Relaxed structures from a DFT study of Sb on Ga's site in Ga2O3 (C2/m)

They can include metastable forms and reference structures, such as a clean host or a free molecule. Learned potentials proposed many of the starting structures, and made any amorphous part.

A periodic cell (Ga67O102Sb, charge +2), relaxed in HSE06:
170
Lattice="-3.3664 -4.563 -11.2802 -1.3865 -12.168 5.6401 -10.8923 6.084 -5.6401" pbc="T T T"
Ga -13.567 1.519 -15.258
O -13.098 -4.564 -13.483
O -13.111 -1.519 -13.485
O -13.095 1.527 -13.486
Ga -10.195 -3.048 -12.939
Ga -10.193 -0.015 -12.94
O -9.199 -1.528 -12.651
O -9.213 -4.571 -12.641
Ga -13.445 -6.079 -12.326
Ga -13.42 -3.044 -12.328
Ga -13.419 0.005 -12.33
O -11.545 -6.089 -11.634
O -5.414 -4.572 -11.643
O -11.538 -3.044 -11.641
O -11.536 0.005 -11.647
O -13.613 -7.605 -10.911
O -7.461 -6.093 -10.932
O -13.594 -4.567 -10.918
O -7.459 -3.048 -10.925
O -13.586 -1.52 -10.922
Ga -11.714 -10.655 -10.24
Ga -11.731 -7.602 -10.245
Ga -5.568 -6.087 -10.249
Ga -11.711 -4.554 -10.242
Ga -5.579 -3.058 -10.229
Ga -11.702 -1.519 -10.232
Ga -11.714 1.517 -10.231
O -9.806 -7.606 -9.874
O -3.663 -6.088 -9.904
O -9.793 -4.554 -9.889
O -9.789 -1.513 -9.912
O -9.788 1.523 -9.928
Ga -8.824 -9.135 -9.696
Ga -8.825 -6.077 -9.697
Ga -8.8 -3.028 -9.633
Ga -8.807 0.003 -9.613
O -12.039 -12.167 -9.073
O -12.043 -9.126 -9.081
O -5.936 -7.609 -9.085
O -12.046 -6.082 -9.08
O -5.937 -4.582 -9.071
O -12.042 -3.042 -9.073
O -5.924 -1.535 -9.072
O -12.041 0.001 -9.075
O -12.033 3.041 -9.077
O -8.337 -12.194 -7.861
O -8.391 -9.115 -7.855
O -8.393 -6.094 -7.855
O -8.34 -3.016 -7.854
O -8.339 0.02 -7.845
Ga -5.365 -7.606 -7.356
Ga -5.453 -13.687 -7.301
Ga -5.452 -10.647 -7.304
Ga -11.646 -9.174 -7.312
Ga -11.65 -6.036 -7.311
Ga -5.459 -4.568 -7.302
Ga -11.591 -3.026 -7.298
Ga -5.464 -1.528 -7.297
Ga -11.586 0.007 -7.298
Ga -11.59 3.046 -7.296
O -4.472 -12.163 -7.003
O -10.585 -10.646 -7.014
O -4.453 -9.135 -6.999
O -10.629 -7.604 -7.021
O -4.453 -6.075 -7
O -10.593 -4.563 -7.011
O -4.48 -3.05 -7.004
O -10.594 -1.514 -7.008
O -10.595 1.529 -7.014
O -10.596 4.567 -7.022
Ga -8.676 -13.728 -6.699
Ga -8.69 -10.75 -6.684
Ga -8.699 -4.46 -6.679
Ga -2.564 -3.043 -6.689
Ga -8.687 -1.484 -6.687
Ga -8.687 1.531 -6.673
Sb -8.702 -7.604 -6.649
O -6.798 -7.603 -6.073
O -6.801 -13.685 -6.003
O -6.825 -10.603 -6.011
O -12.94 -9.122 -6.004
O -12.944 -6.089 -6.003
O -6.83 -4.607 -6.009
O -6.808 -1.531 -5.998
O -6.801 1.523 -5.996
O -8.846 -12.159 -5.275
O -8.876 -9.066 -5.276
O -8.88 -6.141 -5.276
O -2.702 -4.559 -5.281
O -8.855 -3.05 -5.269
O -2.72 -1.526 -5.278
O -8.852 0.004 -5.274
O -8.846 3.049 -5.275
Ga -6.959 -12.198 -4.58
Ga -13.126 -7.603 -4.589
Ga -6.964 -3.018 -4.582
Ga -6.966 0.009 -4.583
Ga -6.955 3.04 -4.587
Ga -6.895 -9.176 -4.537
Ga -6.898 -6.041 -4.539
O -5.057 -15.218 -4.267
O -5.054 -12.166 -4.272
O -5.016 -9.131 -4.282
O -11.189 -7.6 -4.304
O -5.018 -6.089 -4.282
O -11.183 -4.554 -4.285
O -5.056 -3.055 -4.271
O -11.189 -1.513 -4.266
O -5.054 -0.006 -4.273
O -11.187 1.526 -4.262
Ga -4.072 -13.695 -3.979
Ga -4.035 -10.663 -3.979
Ga -4.021 -7.61 -3.982
Ga -4.037 -4.558 -3.986
Ga -10.206 -3.029 -3.966
Ga -4.072 -1.527 -3.989
Ga -10.197 0.005 -3.975
Ga -10.189 3.043 -3.982
Ga -10.252 -9.12 -3.928
Ga -10.257 -6.076 -3.927
O -7.261 -7.607 -3.473
O -7.313 -10.659 -3.432
O -7.314 -4.556 -3.432
O -7.307 -1.517 -3.429
O -7.299 1.525 -3.428
O -3.605 -13.692 -2.206
O -3.589 -10.658 -2.205
O -9.719 -9.113 -2.196
O -3.589 -7.613 -2.208
O -9.724 -6.081 -2.194
O -3.591 -4.57 -2.213
O -9.739 -3.041 -2.197
O -3.594 -1.531 -2.219
O -3.586 1.502 -2.218
Ga -6.839 -7.607 -1.664
Ga -6.844 -4.559 -1.651
Ga -6.842 -1.522 -1.658
Ga -6.847 -10.654 -1.646
O -5.862 -12.175 -1.376
O -5.852 -9.13 -1.398
O -5.853 -6.083 -1.388
O -11.991 -4.562 -1.375
O -5.853 -3.044 -1.358
Ga -3.933 -9.133 -1.052
Ga -3.929 -6.094 -1.061
Ga -3.927 -3.049 -1.071
Ga -3.93 -0.012 -1.066
Ga -3.953 -12.173 -1.048
Ga -10.076 -7.599 -1.021
Ga -10.084 -4.555 -1.032
O -2.042 -9.131 -0.365
O -8.178 -7.599 -0.366
O -2.042 -6.082 -0.364
O -8.183 -4.561 -0.353
O -2.045 -3.044 -0.367
O -4.095 -7.607 0.35
O -4.095 -4.565 0.347
O -4.102 -10.652 0.356
O -10.239 -6.083 0.368
Ga -2.22 -10.636 1.049
Ga -2.209 -7.6 1.046
Ga -2.199 -4.569 1.029
O -6.428 -9.135 1.36
O -6.427 -6.095 1.381
Ga -5.435 -7.623 1.641
Ga -5.446 -10.658 1.65
O -2.53 -12.164 2.202
O -2.546 -9.12 2.204
O -2.566 -6.073 2.207
Ga -2.089 -12.166 3.984

A periodic cell (Ga67O102Sb), relaxed in HSE06:
170
Lattice="-3.3664 -4.563 -11.2802 -1.3865 -12.168 5.6401 -10.8923 6.084 -5.6401" pbc="T T T"
Ga -13.56 -1.51 -15.258
Ga -13.564 1.522 -15.248
O -13.089 -4.548 -13.484
O -13.097 -1.515 -13.487
O -13.11 1.514 -13.477
Ga -10.205 -3.04 -12.94
Ga -10.197 -0.002 -12.934
O -9.22 -4.561 -12.653
O -9.212 -1.524 -12.65
Ga -13.423 -6.056 -12.297
Ga -13.434 -3.033 -12.33
Ga -13.443 -0.004 -12.325
O -11.536 -6.063 -11.629
O -5.419 -4.565 -11.629
O -11.546 -3.036 -11.648
O -11.545 -0.013 -11.64
O -13.608 -7.608 -10.906
O -7.469 -6.082 -10.92
O -13.596 -4.555 -10.91
O -7.465 -3.044 -10.929
O -13.604 -1.522 -10.924
Ga -11.715 -10.642 -10.217
Ga -11.711 -7.609 -10.23
Ga -5.58 -6.077 -10.233
Ga -11.699 -4.563 -10.239
Ga -5.587 -3.045 -10.226
Ga -11.704 -1.526 -10.243
Ga -11.703 1.487 -10.236
O -9.797 -7.603 -9.906
O -3.664 -6.079 -9.905
O -9.793 -4.561 -9.901
O -9.788 -1.521 -9.912
O -9.786 1.509 -9.903
Ga -8.81 -9.122 -9.62
Ga -8.809 -6.084 -9.625
Ga -8.804 -3.043 -9.628
Ga -8.795 -0.007 -9.618
O -12.062 -12.162 -9.061
O -12.052 -9.121 -9.061
O -5.917 -7.592 -9.08
O -12.038 -6.084 -9.086
O -5.928 -4.564 -9.073
O -12.033 -3.043 -9.092
O -5.918 -1.528 -9.074
O -12.047 -0.018 -9.072
O -12.031 3.002 -9.073
O -8.331 -9.134 -7.85
O -8.364 -3.054 -7.85
O -8.36 -12.165 -7.841
O -8.367 -6.077 -7.847
O -8.323 -0.001 -7.847
Ga -5.446 -10.638 -7.304
Ga -11.583 -9.134 -7.291
Ga -5.443 -7.61 -7.311
Ga -11.572 -6.122 -7.322
Ga -5.46 -4.575 -7.304
Ga -11.574 -3.008 -7.326
Ga -5.449 -1.53 -7.304
Ga -11.583 0.003 -7.299
Ga -11.581 3.034 -7.298
Ga -5.435 -13.651 -7.237
O -4.438 -12.142 -6.983
O -10.595 -10.653 -7.003
O -4.452 -9.123 -7.015
O -10.571 -7.628 -7.014
O -4.462 -6.089 -7.02
O -4.477 -3.059 -7.01
O -10.57 -1.503 -7.02
O -10.588 1.518 -7.01
O -10.576 4.54 -6.977
O -10.655 -4.564 -6.943
Ga -8.685 -13.689 -6.696
Ga -8.681 -10.649 -6.684
Ga -8.666 -7.617 -6.696
Ga -8.702 -4.565 -6.684
Ga -2.565 -3.06 -6.678
Ga -8.667 -1.519 -6.697
Ga -8.675 1.513 -6.685
O -12.968 -6.349 -6.125
O -6.799 -13.692 -5.987
O -6.79 -10.654 -6.008
O -12.931 -9.183 -5.999
O -6.78 -7.621 -6.014
O -6.799 -4.567 -6.011
O -6.786 -1.517 -6.008
O -6.79 1.521 -5.996
O -8.842 -12.173 -5.276
O -8.84 -9.139 -5.274
O -8.81 -6.115 -5.299
O -2.713 -4.581 -5.273
O -8.811 -3.016 -5.302
O -2.728 -1.561 -5.273
O -8.846 0.01 -5.276
O -8.843 3.042 -5.265
Ga -6.964 -12.166 -4.585
Ga -6.956 -9.13 -4.595
Ga -13.081 -7.69 -4.622
Ga -6.942 -6.081 -4.613
Ga -6.939 -3.042 -4.611
Ga -6.969 -0.002 -4.594
Ga -6.961 3.05 -4.582
O -5.057 -15.225 -4.303
O -5.047 -12.169 -4.268
O -5.044 -9.134 -4.276
O -5.049 -6.073 -4.295
O -5.048 -3.048 -4.266
O -11.152 -1.529 -4.252
O -5.067 -0.02 -4.26
O -11.179 1.536 -4.272
O -11.148 -7.599 -4.245
O -10.901 -4.564 -4.084
Ga -4.076 -13.704 -3.995
Ga -4.051 -10.651 -3.979
Ga -10.183 -9.142 -3.972
Ga -4.072 -7.599 -4.011
Ga -4.054 -4.564 -3.98
Ga -4.057 -1.528 -3.977
Ga -10.192 0.017 -3.977
Ga -10.045 -6.148 -3.918
Ga -10.046 -2.978 -3.922
O -7.295 -10.646 -3.435
O -7.305 -7.597 -3.446
O -7.318 -4.559 -3.447
O -7.319 -1.527 -3.44
O -7.292 1.522 -3.434
O -3.663 -13.732 -2.224
O -3.582 -10.645 -2.202
O -9.717 -9.137 -2.197
O -3.664 -7.561 -2.236
O -3.609 -4.551 -2.206
O -3.617 -1.524 -2.201
O -3.595 1.519 -2.223
O -9.665 -6.121 -2.134
O -9.668 -3.002 -2.138
Ga -6.84 -10.644 -1.657
Ga -6.857 -7.589 -1.665
Ga -6.862 -4.549 -1.668
Ga -6.847 -1.515 -1.667
O -5.86 -12.174 -1.388
O -5.868 -9.11 -1.391
O -5.877 -6.065 -1.374
O -11.989 -4.561 -1.415
O -5.865 -3.036 -1.376
Ga -3.955 -12.202 -1.082
Ga -3.961 -9.086 -1.088
Ga -3.961 -6.065 -1.051
Ga -3.94 0.001 -1.056
Ga -10.055 -7.628 -1.01
Ga -10.063 -4.56 -1.037
Ga -3.95 -3.036 -1.045
O -2.08 -8.86 -0.492
O -2.042 -6.026 -0.371
O -2.043 -3.027 -0.37
O -8.173 -7.612 -0.337
O -8.182 -4.554 -0.344
O -4.218 -10.646 0.304
O -4.119 -7.561 0.359
O -10.239 -6.075 0.383
O -4.106 -4.545 0.358
Ga -2.193 -7.52 1.009
Ga -2.203 -4.53 1.03
Sb -2.119 -10.646 1.087
O -6.447 -9.106 1.384
O -6.439 -6.074 1.384
Ga -5.504 -10.648 1.652
Ga -5.444 -7.592 1.663
O -2.523 -6.043 2.198
O -2.587 -12.315 2.288
O -2.592 -8.976 2.284
Ga -2.067 -12.203 4.049

A periodic cell (Ga67O102Sb, charge +2), relaxed in DD-r2SCAN (26.5% exact exchange):
170
Lattice="-3.3153 -4.5262 -11.2031 -1.3831 -12.0698 5.6015 -10.7797 6.0349 -5.6015" pbc="T T T"
Ga -13.407 1.508 -15.151
O -12.942 -4.527 -13.39
O -12.955 -1.505 -13.391
O -12.938 1.517 -13.393
Ga -10.079 -0.013 -12.851
Ga -10.081 -3.022 -12.849
O -9.101 -4.533 -12.557
O -9.089 -1.514 -12.566
Ga -13.294 -6.03 -12.24
Ga -13.27 -3.019 -12.242
Ga -13.268 0.007 -12.243
O -5.339 -4.534 -11.557
O -11.406 -3.017 -11.556
O -11.404 0.007 -11.561
O -11.413 -6.038 -11.55
O -7.374 -6.042 -10.859
O -7.372 -3.023 -10.853
O -13.468 -7.543 -10.839
O -13.449 -4.529 -10.846
O -13.441 -1.506 -10.85
Ga -11.588 -10.568 -10.169
Ga -11.603 -7.54 -10.175
Ga -5.5 -6.037 -10.176
Ga -11.584 -4.516 -10.171
Ga -5.51 -3.032 -10.158
Ga -11.576 -1.506 -10.161
Ga -11.587 1.506 -10.159
O -9.68 1.512 -9.856
O -9.698 -7.544 -9.802
O -3.613 -6.037 -9.831
O -9.687 -4.514 -9.819
O -9.682 -1.5 -9.84
Ga -8.721 -9.062 -9.628
Ga -8.721 -6.026 -9.629
Ga -8.696 -3.002 -9.566
Ga -8.702 0.004 -9.545
O -11.918 -12.067 -9.009
O -11.923 -9.051 -9.019
O -5.874 -7.546 -9.017
O -11.926 -6.032 -9.017
O -5.875 -4.544 -9.006
O -11.921 -3.016 -9.009
O -5.861 -1.521 -9.009
O -11.92 0.002 -9.011
O -11.911 3.018 -9.012
O -8.238 -12.095 -7.806
O -8.293 -9.042 -7.802
O -8.296 -6.042 -7.801
O -8.241 -2.991 -7.799
O -8.239 0.02 -7.79
Ga -5.391 -10.561 -7.252
Ga -11.532 -9.098 -7.263
Ga -5.303 -7.543 -7.301
Ga -11.536 -5.987 -7.261
Ga -5.399 -4.529 -7.25
Ga -5.393 -13.577 -7.25
Ga -11.475 -3.002 -7.247
Ga -5.405 -1.514 -7.246
Ga -11.469 0.008 -7.247
Ga -11.472 3.022 -7.245
O -4.415 -12.065 -6.957
O -10.473 -10.556 -6.968
O -4.395 -9.062 -6.952
O -10.518 -7.542 -6.976
O -4.396 -6.023 -6.953
O -10.481 -4.527 -6.964
O -4.423 -3.023 -6.957
O -10.481 -1.501 -6.962
O -10.48 1.517 -6.967
O -10.481 4.531 -6.975
Ga -8.581 -13.616 -6.651
Ga -8.595 -10.662 -6.639
Sb -8.608 -7.542 -6.606
Ga -8.605 -4.423 -6.634
Ga -2.526 -3.016 -6.64
Ga -8.593 -1.471 -6.639
Ga -8.592 1.519 -6.625
O -6.723 -13.573 -5.957
O -6.748 -10.516 -5.966
O -12.805 -9.046 -5.956
O -6.72 -7.54 -6.027
O -12.81 -6.039 -5.955
O -6.754 -4.569 -5.964
O -6.731 -1.517 -5.952
O -6.724 1.512 -5.95
O -8.756 -12.061 -5.242
O -8.784 -8.993 -5.243
O -8.788 -6.089 -5.243
O -2.669 -4.521 -5.247
O -8.766 -3.023 -5.236
O -2.688 -1.512 -5.244
O -8.762 0.006 -5.24
O -8.756 3.026 -5.241
Ga -12.993 -7.54 -4.556
Ga -6.892 -2.993 -4.55
Ga -6.894 0.009 -4.552
Ga -6.883 3.017 -4.555
Ga -6.887 -12.098 -4.549
Ga -6.826 -9.1 -4.505
Ga -6.829 -5.991 -4.507
O -11.075 -7.537 -4.271
O -11.071 -4.515 -4.252
O -5.004 -15.093 -4.233
O -5 -12.065 -4.238
O -4.963 -9.056 -4.249
O -4.966 -6.04 -4.249
O -5.004 -3.031 -4.238
O -11.078 -1.498 -4.232
O -5.002 -0.006 -4.24
O -11.077 1.516 -4.228
Ga -4.022 -13.582 -3.95
Ga -3.985 -10.575 -3.95
Ga -3.971 -7.548 -3.953
Ga -3.987 -4.521 -3.957
Ga -4.022 -1.515 -3.96
Ga -10.081 3.02 -3.953
Ga -10.14 -9.046 -3.901
Ga -10.145 -6.024 -3.9
Ga -10.098 -3.002 -3.937
Ga -10.089 0.007 -3.946
O -7.247 -10.572 -3.407
O -7.195 -7.544 -3.448
O -7.248 -4.518 -3.408
O -7.24 -1.504 -3.405
O -7.232 1.514 -3.403
O -3.558 -13.58 -2.189
O -3.542 -10.571 -2.189
O -9.614 -9.038 -2.18
O -3.543 -7.55 -2.192
O -9.618 -6.031 -2.178
O -3.545 -4.532 -2.197
O -9.634 -3.015 -2.181
O -3.548 -1.518 -2.203
O -3.54 1.491 -2.202
Ga -6.777 -7.544 -1.653
Ga -6.784 -10.566 -1.634
Ga -6.782 -4.521 -1.64
Ga -6.78 -1.508 -1.647
O -5.802 -12.075 -1.369
O -5.792 -9.055 -1.39
O -5.794 -6.032 -1.381
O -11.872 -4.525 -1.367
O -5.793 -3.018 -1.351
Ga -3.889 -6.043 -1.052
Ga -3.887 -3.023 -1.061
Ga -3.888 -0.011 -1.057
Ga -3.912 -12.073 -1.037
Ga -3.893 -9.058 -1.043
Ga -9.977 -7.536 -1.013
Ga -9.984 -4.518 -1.024
O -2.02 -9.056 -0.357
O -8.097 -7.537 -0.358
O -2.02 -6.032 -0.356
O -2.022 -3.018 -0.358
O -8.102 -4.523 -0.346
O -4.061 -7.544 0.345
O -4.06 -4.527 0.342
O -4.066 -10.564 0.351
O -10.145 -6.033 0.363
Ga -2.202 -10.55 1.043
Ga -2.192 -7.538 1.04
Ga -2.183 -4.53 1.025
O -6.373 -9.061 1.355
O -6.371 -6.046 1.375
Ga -5.393 -10.572 1.641
Ga -5.383 -7.562 1.631
O -2.517 -12.065 2.19
O -2.533 -9.045 2.191
O -2.554 -6.023 2.195
Ga -2.081 -12.067 3.958

A periodic cell (Ga67O102Sb), relaxed in DD-r2SCAN (26.5% exact exchange):
170
Lattice="-3.3153 -4.5262 -11.2031 -1.3831 -12.0698 5.6015 -10.7797 6.0349 -5.6015" pbc="T T T"
Ga -13.403 -1.5 -15.152
Ga -13.407 1.506 -15.142
O -12.938 -4.514 -13.39
O -12.945 -1.506 -13.394
O -12.96 1.496 -13.385
Ga -10.091 -3.015 -12.852
Ga -10.085 -0.004 -12.843
O -9.109 -4.525 -12.57
O -9.099 -1.513 -12.566
Ga -13.275 -6.006 -12.205
Ga -13.286 -3.011 -12.244
Ga -13.296 -0.007 -12.238
O -5.345 -4.529 -11.554
O -11.415 -3.012 -11.564
O -11.415 -0.017 -11.555
O -11.403 -6.011 -11.54
O -7.383 -6.032 -10.85
O -7.377 -3.019 -10.856
O -13.462 -1.511 -10.853
O -13.463 -7.544 -10.83
O -13.453 -4.519 -10.837
Ga -11.585 -7.547 -10.156
Ga -5.511 -6.031 -10.167
Ga -11.571 -4.525 -10.169
Ga -5.519 -3.023 -10.159
Ga -11.578 -1.513 -10.173
Ga -11.579 1.476 -10.165
Ga -11.59 -10.557 -10.143
O -9.689 -7.541 -9.833
O -3.615 -6.033 -9.838
O -9.684 -4.523 -9.827
O -9.68 -1.508 -9.842
O -9.68 1.496 -9.83
Ga -8.706 -9.049 -9.552
Ga -8.703 -6.035 -9.558
Ga -8.698 -3.017 -9.56
Ga -8.69 -0.006 -9.551
O -11.94 -12.066 -8.995
O -11.933 -9.047 -8.994
O -5.856 -7.534 -9.018
O -11.913 -6.032 -9.021
O -5.866 -4.531 -9.014
O -11.909 -3.018 -9.03
O -5.851 -1.516 -9.013
O -11.928 -0.016 -9.008
O -11.908 2.988 -9.011
O -8.248 -12.071 -7.789
O -8.225 -9.064 -7.796
O -8.27 -6.027 -7.791
O -8.266 -3.03 -7.794
O -8.22 0.001 -7.794
Ga -5.389 -10.556 -7.254
Ga -5.387 -7.552 -7.261
Ga -11.452 -6.078 -7.271
Ga -5.406 -4.542 -7.256
Ga -11.455 -2.979 -7.276
Ga -5.386 -1.519 -7.255
Ga -5.372 -13.552 -7.195
Ga -11.467 -9.064 -7.238
Ga -11.468 0.004 -7.247
Ga -11.465 3.012 -7.247
O -10.478 -10.57 -6.957
O -4.399 -9.052 -6.97
O -10.45 -7.573 -6.971
O -4.41 -6.043 -6.976
O -4.427 -3.04 -6.959
O -10.451 -1.485 -6.979
O -10.474 1.509 -6.965
O -4.385 -12.051 -6.948
O -10.548 -4.527 -6.881
O -10.464 4.509 -6.942
Ga -8.571 -1.504 -6.65
Ga -8.588 -13.58 -6.649
Ga -8.584 -10.566 -6.639
Ga -8.57 -7.558 -6.649
Ga -8.611 -4.528 -6.634
Ga -2.531 -3.04 -6.632
Ga -8.581 1.501 -6.638
O -12.84 -6.371 -6.114
O -6.713 -10.57 -5.962
O -12.798 -9.128 -5.954
O -6.706 -7.559 -5.967
O -6.727 -4.531 -5.966
O -6.709 -1.505 -5.963
O -6.72 -13.582 -5.949
O -6.714 1.508 -5.949
O -8.725 -6.063 -5.262
O -8.726 -2.995 -5.266
O -8.751 -12.077 -5.243
O -8.75 -9.066 -5.239
O -2.683 -4.547 -5.239
O -2.7 -1.554 -5.233
O -8.757 0.009 -5.242
O -8.755 3.016 -5.232
Ga -6.89 -12.068 -4.554
Ga -6.886 -9.057 -4.561
Ga -12.95 -7.628 -4.601
Ga -6.874 -6.03 -4.581
Ga -6.869 -3.017 -4.581
Ga -6.897 -0.001 -4.563
Ga -6.887 3.023 -4.548
O -5.009 -15.108 -4.271
O -5.001 -6.02 -4.268
O -4.994 -12.069 -4.24
O -4.993 -9.062 -4.245
O -11.037 -7.536 -4.212
O -5 -3.024 -4.231
O -11.04 -1.52 -4.221
O -5.013 -0.017 -4.226
O -11.071 1.521 -4.239
Ga -4.033 -13.596 -3.972
Ga -4.03 -7.536 -3.988
O -10.783 -4.528 -3.974
Ga -4.007 -4.526 -3.952
Ga -4 -10.565 -3.945
Ga -10.076 -9.069 -3.943
Ga -9.929 -6.106 -3.876
Ga -9.929 -2.948 -3.88
Ga -4.013 -1.516 -3.948
Ga -10.086 0.016 -3.949
O -7.228 -10.562 -3.408
O -7.238 -7.535 -3.419
O -7.256 -4.522 -3.421
O -7.254 -1.514 -3.417
O -7.229 1.51 -3.408
O -3.643 -13.632 -2.214
O -3.533 -10.56 -2.182
O -9.614 -9.062 -2.18
O -3.643 -7.49 -2.226
O -3.567 -4.511 -2.192
O -3.563 -1.509 -2.188
O -3.547 1.506 -2.207
O -9.545 -6.079 -2.107
O -9.549 -2.971 -2.112
Ga -6.804 -4.509 -1.654
Ga -6.79 -1.502 -1.655
Ga -6.778 -10.559 -1.643
Ga -6.794 -7.528 -1.65
O -5.8 -12.075 -1.377
O -5.808 -9.038 -1.379
O -5.823 -6.012 -1.362
O -11.863 -4.525 -1.383
O -5.807 -3.009 -1.37
Ga -3.911 -12.109 -1.073
Ga -3.918 -9.007 -1.079
Ga -9.957 -7.569 -0.995
Ga -3.924 -6.012 -1.043
Ga -9.958 -4.524 -1.028
Ga -3.91 -3.009 -1.038
Ga -3.9 0.001 -1.049
O -2.064 -8.717 -0.52
O -2.022 -5.961 -0.365
O -2.021 -3 -0.364
O -8.09 -7.556 -0.324
O -8.101 -4.516 -0.331
O -4.162 -10.562 0.308
O -4.087 -7.497 0.36
O -10.145 -6.03 0.382
O -4.073 -4.506 0.353
Sb -2.052 -10.561 1.042
Ga -2.174 -7.46 0.991
Ga -2.189 -4.497 1.023
O -6.388 -9.037 1.382
O -6.386 -6.025 1.384
Ga -5.437 -10.563 1.64
Ga -5.396 -7.532 1.654
O -2.539 -12.161 2.248
O -2.544 -8.96 2.243
O -2.51 -6.007 2.183
Ga -2.055 -12.095 4.015

A periodic cell (Ga67O102Sb, charge +2), relaxed in r2SCAN:
170
Lattice="-3.3555 -4.5596 -11.2827 -1.3864 -12.1589 5.6413 -10.8701 6.0794 -5.6413" pbc="T T T"
Ga -13.531 1.519 -15.256
O -13.05 -4.56 -13.484
O -13.064 -1.516 -13.486
O -13.046 1.528 -13.488
Ga -10.175 -3.045 -12.943
Ga -10.174 -0.015 -12.945
O -9.176 -1.527 -12.658
O -9.188 -4.567 -12.648
Ga -13.414 -6.074 -12.328
Ga -13.389 -3.041 -12.33
Ga -13.387 0.007 -12.331
O -11.515 -6.083 -11.63
O -5.395 -4.567 -11.638
O -11.509 -3.04 -11.636
O -11.506 0.006 -11.641
O -13.586 -7.598 -10.919
O -7.444 -6.087 -10.94
O -13.568 -4.562 -10.925
O -7.444 -3.046 -10.932
O -13.56 -1.517 -10.929
Ga -11.691 -10.647 -10.24
Ga -11.706 -7.596 -10.246
Ga -5.555 -6.081 -10.248
Ga -11.687 -4.549 -10.243
Ga -5.566 -3.054 -10.229
Ga -11.678 -1.517 -10.232
Ga -11.69 1.517 -10.23
O -9.787 -7.6 -9.866
O -3.654 -6.082 -9.899
O -9.775 -4.547 -9.886
O -9.77 -1.511 -9.907
O -9.768 1.522 -9.924
Ga -8.801 -9.129 -9.699
Ga -8.802 -6.07 -9.699
Ga -8.775 -3.025 -9.631
Ga -8.782 0.003 -9.61
O -12.032 -12.157 -9.073
O -12.036 -9.118 -9.084
O -5.94 -7.602 -9.082
O -12.039 -6.076 -9.083
O -5.94 -4.577 -9.071
O -12.035 -3.038 -9.074
O -5.927 -1.532 -9.074
O -12.033 0.003 -9.075
O -12.023 3.04 -9.077
O -8.302 -12.184 -7.86
O -8.355 -9.116 -7.862
O -8.357 -6.079 -7.861
O -8.305 -3.013 -7.853
O -8.303 0.02 -7.844
Ga -5.352 -7.599 -7.358
Ga -5.444 -13.677 -7.304
Ga -5.443 -10.639 -7.307
Ga -11.632 -9.168 -7.317
Ga -11.636 -6.028 -7.315
Ga -5.45 -4.562 -7.305
Ga -11.573 -3.022 -7.301
Ga -5.457 -1.524 -7.301
Ga -11.567 0.009 -7.301
Ga -11.57 3.045 -7.298
O -4.458 -12.154 -7.009
O -10.563 -10.636 -7.02
O -4.439 -9.129 -7.003
O -10.615 -7.598 -7.03
O -4.439 -6.067 -7.004
O -10.571 -4.558 -7.016
O -4.466 -3.045 -7.009
O -10.571 -1.512 -7.014
O -10.57 1.528 -7.019
O -10.571 4.565 -7.027
Ga -8.657 -13.715 -6.698
Ga -8.671 -10.74 -6.685
Sb -8.683 -7.598 -6.657
Ga -8.681 -4.457 -6.68
Ga -2.555 -3.038 -6.689
Ga -8.668 -1.483 -6.686
Ga -8.667 1.53 -6.673
O -6.774 -7.596 -6.062
O -6.782 -13.675 -5.997
O -6.806 -10.599 -6.005
O -12.911 -9.113 -5.995
O -12.916 -6.083 -5.994
O -6.811 -4.598 -6.002
O -6.789 -1.526 -5.992
O -6.783 1.523 -5.99
O -8.832 -12.153 -5.281
O -8.858 -9.069 -5.28
O -8.862 -6.124 -5.279
O -2.698 -4.554 -5.287
O -8.841 -3.042 -5.275
O -2.716 -1.523 -5.284
O -8.837 0.006 -5.279
O -8.831 3.048 -5.281
Ga -6.945 -12.186 -4.581
Ga -13.1 -7.596 -4.587
Ga -6.95 -3.016 -4.583
Ga -6.952 0.009 -4.583
Ga -6.942 3.038 -4.586
Ga -6.884 -9.166 -4.535
Ga -6.887 -6.036 -4.538
O -5.048 -15.205 -4.261
O -5.044 -12.155 -4.266
O -5.007 -9.123 -4.276
O -11.166 -7.593 -4.301
O -5.009 -6.084 -4.277
O -11.162 -4.548 -4.28
O -5.047 -3.052 -4.265
O -11.169 -1.51 -4.26
O -5.045 -0.005 -4.268
O -11.167 1.526 -4.256
Ga -4.058 -13.683 -3.976
Ga -4.021 -10.653 -3.976
Ga -4.007 -7.604 -3.978
Ga -4.024 -4.554 -3.984
Ga -10.181 -3.025 -3.962
Ga -4.058 -1.525 -3.986
Ga -10.172 0.007 -3.972
Ga -10.164 3.042 -3.979
Ga -10.225 -9.114 -3.924
Ga -10.231 -6.069 -3.923
O -7.265 -7.6 -3.47
O -7.316 -10.65 -3.431
O -7.317 -4.551 -3.431
O -7.309 -1.516 -3.43
O -7.302 1.524 -3.428
O -3.578 -13.68 -2.205
O -3.563 -10.649 -2.204
O -9.682 -9.105 -2.195
O -3.564 -7.606 -2.207
O -9.685 -6.076 -2.193
O -3.566 -4.566 -2.213
O -9.702 -3.038 -2.196
O -3.568 -1.529 -2.219
O -3.561 1.503 -2.217
Ga -6.831 -7.6 -1.665
Ga -6.836 -4.554 -1.654
Ga -6.834 -1.52 -1.662
Ga -6.839 -10.644 -1.648
O -5.848 -12.164 -1.381
O -5.838 -9.122 -1.402
O -5.839 -6.077 -1.392
O -11.965 -4.558 -1.379
O -5.839 -3.041 -1.361
Ga -3.925 -9.125 -1.051
Ga -3.92 -6.088 -1.062
Ga -3.918 -3.045 -1.072
Ga -3.92 -0.011 -1.066
Ga -3.944 -12.162 -1.046
Ga -10.056 -7.592 -1.021
Ga -10.062 -4.551 -1.032
O -2.035 -9.122 -0.357
O -8.16 -7.593 -0.358
O -2.035 -6.076 -0.357
O -2.037 -3.041 -0.358
O -8.164 -4.556 -0.346
O -4.092 -7.599 0.346
O -4.09 -4.56 0.341
O -4.098 -10.642 0.352
O -10.224 -6.077 0.363
Ga -2.207 -7.594 1.049
Ga -2.198 -4.564 1.033
Ga -2.218 -10.627 1.051
O -6.42 -9.127 1.367
O -6.42 -6.092 1.387
Ga -5.421 -7.617 1.646
Ga -5.432 -10.649 1.655
O -2.543 -12.154 2.205
O -2.559 -9.112 2.206
O -2.58 -6.067 2.209
Ga -2.091 -12.156 3.984
